Relaxed surfaces of MgAl2C2 (P-3m1)

Miller indices refer to the conventional cell with roughly a = 3.4 Å, c = 5.8 Å. A slab's termination, or an adsorbate's site, needn't be the most stable one. Unless it was free, the lattice is the bulk crystal's, which may come from another functional.

A (10-11) slab (12 Al, 12 C and 6 Mg atoms), relaxed in r2SCAN:
30
Lattice="3.3727 0 0 1.6863 6.4793 0 0 0 29.0048" pbc="T T F"
Al 1.686 1.448 7.342
C 3.373 0.551 7.784
Mg 3.372 5.047 7.947
C 1.686 3.319 8.164
Al 3.373 2.536 8.859
Al 3.372 0.06 9.747
C 3.372 5.695 10.42
Mg 1.686 3.853 10.625
C 3.373 2.015 10.791
Al 1.686 1.156 11.421
Al 3.373 5.228 12.379
C 1.686 4.372 13.029
Mg 3.373 2.527 13.194
C 1.686 0.691 13.372
Al 1.686 6.323 14.03
Al 1.686 3.899 14.975
C 3.373 3.051 15.633
Mg 1.686 1.215 15.811
C 1.687 5.849 15.976
Al 3.373 4.993 16.626
Al 3.373 2.585 17.584
C 1.686 1.726 18.214
Mg 1.686 6.368 18.38
C 3.373 4.526 18.585
Al 1.687 3.682 19.258
Al 1.686 1.206 20.146
C 3.373 0.422 20.84
Mg 3.373 5.174 21.058
C 1.686 3.191 21.221
Al 3.373 2.293 21.663

A (10-12) slab (24 Al, 24 C and 12 Mg atoms), relaxed in r2SCAN:
60
Lattice="6.7453 0 0 0 8.2204 0 0 0 26.65" pbc="T T F"
Mg 0 0.526 7.296
Al 3.373 2.79 7.442
Al 0 3.124 7.447
C 1.605 1.987 7.606
C 5.141 1.987 7.606
C 3.373 4.341 8.827
C 0 4.453 8.909
Al 1.773 0.736 9.222
Al 4.972 0.736 9.222
Al 1.686 3.392 9.246
Al 5.059 3.392 9.246
Mg 1.745 6.041 9.206
Mg 5 6.041 9.206
C 0 7.969 9.499
C 3.373 7.912 9.679
C 1.697 2.262 10.886
C 5.048 2.262 10.886
Al 3.373 1.227 11.232
Al 0 1.278 11.154
Mg 3.373 4.035 11.347
Mg 0 4.103 11.325
Al 0 6.886 11.266
Al 3.373 6.854 11.356
C 1.671 5.861 11.7
C 5.074 5.861 11.7
C 0 0.193 12.84
C 3.373 0.174 12.922
Al 1.671 7.39 13.227
Al 5.075 7.39 13.227
Mg 1.663 1.994 13.325
Mg 5.082 1.994 13.325
Al 1.671 4.817 13.423
Al 5.075 4.817 13.423
C 3.373 3.813 13.728
C 0 3.794 13.809
C 1.671 6.347 14.95
C 5.074 6.347 14.95
Al 3.373 5.354 15.294
Mg 0 8.104 15.325
Mg 3.373 8.172 15.303
Al 3.373 2.76 15.418
Al 0 5.322 15.384
Al 0 2.71 15.496
C 1.697 1.725 15.764
C 5.048 1.725 15.764
C 3.373 4.295 16.971
C 0 4.239 17.151
Al 1.686 0.595 17.404
Al 5.059 0.595 17.404
Al 1.773 3.251 17.428
Al 4.972 3.251 17.428
Mg 1.745 6.166 17.444
Mg 5 6.166 17.444
C 0 7.754 17.741
C 3.373 7.867 17.823
C 1.605 2 19.044
C 5.141 2 19.044
Al 0 0.863 19.203
Al 3.373 1.197 19.208
Mg 0 3.461 19.354

A (21-33) slab (22 Al, 22 C and 11 Mg atoms), relaxed in r2SCAN:
55
Lattice="6.6951 0 0 -0.8495 8.8827 0 0 0 25.0789" pbc="T T F"
Al 0.986 7.27 7.22
C 0.44 5.458 7.352
Mg 5.005 6.641 7.746
C 2.839 7.357 8.172
C -0.308 8.407 8.19
Al 0.954 1.407 8.298
Al 2.111 5.471 8.374
Mg 4.905 0.572 8.713
Al -0.227 4.453 8.828
C 6.303 2.536 9.203
C 2.746 1.586 9.252
Al 1.607 8.505 9.337
Mg 4.032 3.42 9.769
Al 5.931 7.65 10.048
C 5.472 5.668 10.088
C 2.087 4.67 10.185
Al 1.484 2.792 10.275
Mg 3.348 6.663 10.6
Al 5.906 1.833 11.049
Al 0.693 5.78 11.104
C 1.082 7.762 11.122
C 4.65 8.773 11.081
Mg 3.266 1.021 11.651
Al 5.051 4.955 11.918
C 1.08 2.036 12.099
C 4.646 3.003 12.093
Al 0.708 0.065 12.191
Mg 2.448 4.076 12.539
Al 4.187 8.087 12.888
C 0.249 5.148 12.986
C 3.815 6.116 12.98
Al -0.155 3.196 13.161
Mg 1.629 7.131 13.428
C 3.813 0.389 13.957
Al 4.202 2.371 13.975
Al 5.685 6.319 14.03
C -0.604 8.261 13.998
Mg 1.548 1.489 14.479
Al 3.412 5.359 14.804
C 2.808 3.482 14.894
Al 5.66 0.502 15.031
C 6.119 2.484 14.99
Mg 0.863 4.732 15.31
Al 2.439 8.53 15.742
C 2.15 6.566 15.827
C 5.287 5.616 15.876
Al 5.123 3.698 16.251
Mg -0.01 7.579 16.366
Al 2.784 2.681 16.705
Al 3.941 6.745 16.781
C 2.057 0.795 16.907
C 4.354 8.628 16.889
Mg -0.11 1.511 17.333
C 4.456 2.694 17.727
Al 3.91 0.881 17.859

A (20-21) slab (32 Al, 32 C and 16 Mg atoms), relaxed in r2SCAN:
80
Lattice="6.7453 0 0 1.6863 11.9303 0 0 0 25.6477" pbc="T T F"
Al 3.375 8.091 7.417
Al 6.744 8.102 7.407
Mg 1.689 11.449 7.382
C 3.276 10.04 7.838
C 6.844 10.045 7.834
C 5.063 7.249 7.93
C 1.683 7.267 8.056
Mg 3.381 5.481 8.531
Mg 6.732 5.518 8.511
Al 5.061 9.747 8.465
Al 1.726 1.899 8.727
Al 5.02 1.895 8.731
Al 1.686 9.356 8.738
C 1.696 3.866 9.143
C 5.05 3.863 9.148
C 6.747 1.056 9.236
C 3.371 1.129 9.425
Al 5.06 7.391 9.939
Al 3.372 3.255 10.023
Al 6.747 3.286 9.953
Mg 3.393 11.192 9.986
Mg 6.729 11.183 9.995
Al 1.685 7.228 10.079
C 5.062 9.487 10.558
C 1.683 9.437 10.701
C 3.412 6.657 10.863
C 6.707 6.651 10.871
Al 3.374 1.043 11.419
Al 6.747 1.048 11.357
Mg 5.062 4.97 11.383
Al 6.72 8.749 11.424
Al 3.398 8.76 11.414
Mg 1.679 4.872 11.491
C 6.753 3.136 11.939
C 3.368 3.166 12.017
C 1.669 0.354 12.2
C 5.078 0.357 12.195
Al 1.674 2.438 12.789
Al 5.074 2.463 12.772
Mg 1.686 10.495 12.802
Mg 5.059 10.506 12.846
Al 3.385 6.632 12.859
Al 6.731 6.607 12.876
C 3.39 8.716 13.448
C 6.726 8.712 13.453
C 1.691 5.904 13.63
C 5.052 5.934 13.709
Al 1.661 0.31 14.234
Al 5.085 0.321 14.224
Mg 3.38 4.198 14.157
Al 1.685 8.027 14.229
Mg 6.743 4.1 14.265
Al 5.058 8.022 14.291
C 1.647 2.413 14.785
C 5.097 2.419 14.777
C 5.062 11.563 14.946
C 1.684 11.513 15.09
Al 3.374 1.842 15.569
Al 1.687 5.815 15.625
Al 6.745 1.679 15.709
Al 5.057 5.784 15.695
Mg 3.352 9.808 15.662
Mg 6.762 9.817 15.652
C 1.688 7.941 16.222
C 5.057 8.014 16.412
C 3.363 5.204 16.505
C 6.754 5.207 16.5
Al 3.333 7.171 16.921
Al 6.784 7.175 16.916
Al 5.06 11.644 16.91
Mg 1.678 3.589 17.117
Mg 5.072 3.552 17.137
Al 1.685 11.254 17.183
C 3.376 1.803 17.592
C 6.741 1.821 17.718
C 3.47 10.961 17.809
C 6.647 10.955 17.813
Al 1.684 0.979 18.231
Al 5.06 0.968 18.241
Mg 5.057 9.551 18.266
